Relaxed crystal structures

Pd5Te3 (P-43m), relaxed in r2SCAN+rVV10:
{"group": "P-43m", "cell": {"a": 5.469}, "sites": [["Pd", "1a", 0, 0, 0], ["Pd", "4e", 0.3233, 0.3233, 0.3233], ["Te", "3d", 0.5, 0, 0]]}

Pd5Te3 (C2), relaxed in r2SCAN+rVV10:
{"group": "C2", "cell": {"a": 11.873, "b": 6.823, "c": 8.124, "beta": 91.39}, "sites": [["Pd", "2a", 0, 0, 0], ["Pd", "2b", 0, 0.4969, 0.5], ["Pd", "4c", 0.0472, 0.3683, 0.8309], ["Pd", "4c", 0.121, 0.872, 0.4935], ["Pd", "4c", 0.1842, 0.0078, 0.8145], ["Pd", "4c", 0.2071, 0.8735, 0.1637], ["Te", "4c", 0.0082, 0.7441, 0.7561], ["Te", "4c", 0.1656, 0.2499, 0.0939], ["Te", "4c", 0.1707, 0.2529, 0.5668]]}

Pd5Te3 (Cmcm), relaxed in r2SCAN+rVV10:
{"group": "Cmcm", "cell": {"a": 12.709, "b": 7.889, "c": 6.003}, "sites": [["Pd", "4a", 0, 0, 0], ["Pd", "8e", 0.2922, 0, 0], ["Pd", "8g", 0.142, 0.2028, 0.25], ["Te", "4c", 0, 0.4422, 0.25], ["Te", "8g", 0.1534, 0.8334, 0.25]]}

Pd5Te3 (Ama2), relaxed in r2SCAN+rVV10:
{"group": "Ama2", "cell": {"a": 14.491, "b": 6.59, "c": 6.838}, "sites": [["Pd", "8c", 0.1541, -0.0041, 0.75], ["Pd", "8c", 0.0849, 0.1153, 0.1196], ["Pd", "4b", 0.25, 0.8637, 0.1119], ["Te", "8c", 0.0751, 0.735, -0.0064], ["Te", "4b", 0.25, 0.2582, -0.0071]]}

Pd5Te3 (C2), relaxed in r2SCAN+rVV10:
{"group": "C2", "cell": {"a": 11.578, "b": 6.863, "c": 8.279, "beta": 91.4}, "sites": [["Pd", "4c", 0.1554, 0, 0.8532], ["Pd", "4c", 0.3409, 0.0033, 0.6469], ["Pd", "4c", 0.0419, 0.3702, 0.8382], ["Pd", "4c", 0.1258, 0.8682, 0.5025], ["Pd", "4c", 0.211, 0.8647, 0.1703], ["Te", "4c", 0.001, 0.7446, 0.7554], ["Te", "4c", 0.17, 0.244, 0.0993], ["Te", "4c", 0.1558, 0.2433, 0.5836]]}

Pd3Te2 (Pnn2), relaxed in r2SCAN+rVV10:
{"group": "Pnn2", "cell": {"a": 4.711, "b": 6.604, "c": 6.866}, "sites": [["Pd", "2a", 0, 0, 0], ["Pd", "4c", 0.2473, 0.375, 0.1343], ["Te", "4c", 0.2444, 0.2627, 0.7579]]}

Pd5Te3 (Pmmn), relaxed in r2SCAN+rVV10:
{"group": "Pmmn", "origin": 2, "cell": {"a": 4.102, "b": 12.104, "c": 6.398}, "sites": [["Pd", "2a", 0.25, 0.25, 0.0556], ["Pd", "4e", 0.25, 0.0555, 0.3324], ["Pd", "4e", 0.25, 0.5915, 0.9838], ["Te", "2b", 0.25, 0.75, 0.6797], ["Te", "4e", 0.25, 0.0915, 0.7387]]}

Pd5Te3 (R3), relaxed in r2SCAN+rVV10:
{"group": "R3", "cell": {"a": 13.52, "c": 15.752}, "sites": [["Pd", "3a", 0, 0, 0.118], ["Te", "3a", 0, 0, 0.4163], ["Te", "3a", 0, 0, 0.6631], ["Te", "3a", 0, 0, 0.9421], ["Te", "9b", 0.4994, -0.0015, 0.1602], ["Te", "9b", 0.4997, 0.0002, 0.4293], ["Te", "9b", 0.5015, 0.0022, 0.6575], ["Te", "9b", 0.4961, -0.0035, 0.926], ["Pd", "9b", 0.1218, 0.0063, 0.2805], ["Pd", "9b", 0.6227, -0.0009, 0.2939], ["Pd", "9b", 0.1222, 0.5004, 0.2945], ["Pd", "9b", 0.6207, 0.5004, 0.295], ["Pd", "9b", 0.1217, 0.0007, 0.798], ["Pd", "9b", 0.6206, -0.0004, 0.7935], ["Pd", "9b", 0.1162, 0.4947, 0.7912], ["Pd", "9b", 0.6213, 0.4962, 0.7908]]}

Pd5Te3 (P321), relaxed in r2SCAN+rVV10:
{"group": "P321", "cell": {"a": 6.776, "c": 24.673}, "sites": [["Pd", "3e", 0.755, 0, 0], ["Pd", "6g", 0.5705, 0.6379, 0.07], ["Pd", "6g", 0.2459, 0.0012, 0.1775], ["Pd", "6g", 0.91, 0.3334, 0.2841], ["Pd", "6g", 0.5775, 0.6668, 0.3918], ["Pd", "3f", 0.2442, 0, 0.5], ["Te", "2c", 0, 0, 0.0918], ["Te", "2c", 0, 0, 0.2628], ["Te", "2c", 0, 0, 0.4145], ["Te", "2d", "2/3", "1/3", 0.0229], ["Te", "2d", "2/3", "1/3", 0.1967], ["Te", "2d", "2/3", "1/3", 0.3697], ["Te", "2d", "2/3", "1/3", 0.5227], ["Te", "2d", "2/3", "1/3", 0.6941], ["Te", "2d", "2/3", "1/3", 0.8466]]}

Pd5Te3 (C2), relaxed in r2SCAN+rVV10:
{"group": "C2", "cell": {"a": 6.593, "b": 6.794, "c": 14.626, "beta": 91.26}, "sites": [["Pd", "2a", 0, 0.75, 0], ["Pd", "4c", 0.0035, 0.7488, 0.1864], ["Pd", "2b", 0, 0.7544, 0.5], ["Pd", "4c", 0.1284, 0.1141, 0.0894], ["Pd", "4c", 0.8853, 0.1198, 0.255], ["Pd", "4c", 0.1242, 0.1207, 0.4216], ["Te", "4c", 0.7411, 0.9947, 0.0891], ["Te", "4c", 0.2663, 0.995, 0.2636], ["Te", "4c", 0.738, 0.9986, 0.4142]]}

Pd2Te (Ama2), relaxed in r2SCAN+rVV10:
{"group": "Ama2", "cell": {"a": 5.318, "b": 6.5, "c": 6.791}, "sites": [["Pd", "4a", 0, 0, 0], ["Pd", "4b", 0.25, 0.1224, 0.3664], ["Te", "4b", 0.25, 0.2381, 0.7462]]}

Pd5Te3 (P2), relaxed in r2SCAN+rVV10:
{"group": "P2", "cell": {"a": 4.738, "b": 6.842, "c": 20.174, "beta": 91.55}, "sites": [["Pd", "2e", 0.2468, 0.375, 0.0436], ["Pd", "2e", 0.2552, 0.0974, 0.95], ["Pd", "2e", 0.2445, 0.6487, 0.142], ["Pd", "2e", 0.2446, 0.1322, 0.2963], ["Pd", "2e", 0.2452, 0.6365, 0.4603], ["Pd", "2e", 0.2445, 0.1357, 0.6236], ["Pd", "2e", 0.2434, 0.6315, 0.7814], ["Pd", "1a", 0, 0.7502, 0], ["Pd", "2e", 0.0016, 0.2658, 0.1725], ["Pd", "2e", 0.0011, 0.7708, 0.3386], ["Pd", "1b", 0, 0.2701, 0.5], ["Te", "2e", 0.7507, -0.0018, 0.9085], ["Te", "2e", 0.7387, 0.5161, 0.0894], ["Te", "2e", 0.738, 0.01, 0.2495], ["Te", "2e", 0.7376, 0.5121, 0.4142], ["Te", "2e", 0.736, 0.0138, 0.5767], ["Te", "2e", 0.7377, 0.5076, 0.7361]]}

Pd5Te3 (C2221), relaxed in r2SCAN+rVV10:
{"group": "C222_1", "cell": {"a": 6.879, "b": 6.578, "c": 14.706}, "sites": [["Pd", "8c", 0.6944, 0.0084, 0.16], ["Pd", "8c", 0.0557, 0.1106, 0.0819], ["Pd", "4b", 0, 0.8285, 0.25], ["Te", "8c", -0.0699, 0.7278, 0.0748], ["Te", "4b", 0, 0.2302, 0.25]]}

Pd5Te3 (P21), relaxed in r2SCAN+rVV10:
{"group": "P2_1", "cell": {"a": 4.735, "b": 6.816, "c": 20.268, "beta": 91.46}, "sites": [["Pd", "2a", 0.0013, 0.003, 0.4189], ["Pd", "2a", 0.0048, 0.5, 0.2577], ["Pd", "2a", 0.0072, -0.0005, 0.0874], ["Pd", "2a", 0.2416, 0.8486, 0.8599], ["Pd", "2a", 0.2366, 0.134, 0.9569], ["Pd", "2a", 0.2436, 0.3678, 0.7038], ["Pd", "2a", 0.2442, 0.8685, 0.5414], ["Pd", "2a", 0.2462, 0.3692, 0.3792], ["Pd", "2a", 0.2435, 0.8601, 0.2148], ["Pd", "2a", 0.2555, 0.3944, 0.0609], ["Te", "2a", 0.2613, 0.2391, 0.8311], ["Te", "2a", 0.2594, 0.7557, 0.995], ["Te", "2a", 0.2614, 0.7444, 0.6668], ["Te", "2a", 0.2629, 0.2456, 0.5047], ["Te", "2a", 0.2647, 0.7456, 0.3423], ["Te", "2a", 0.262, 0.2326, 0.1818]]}
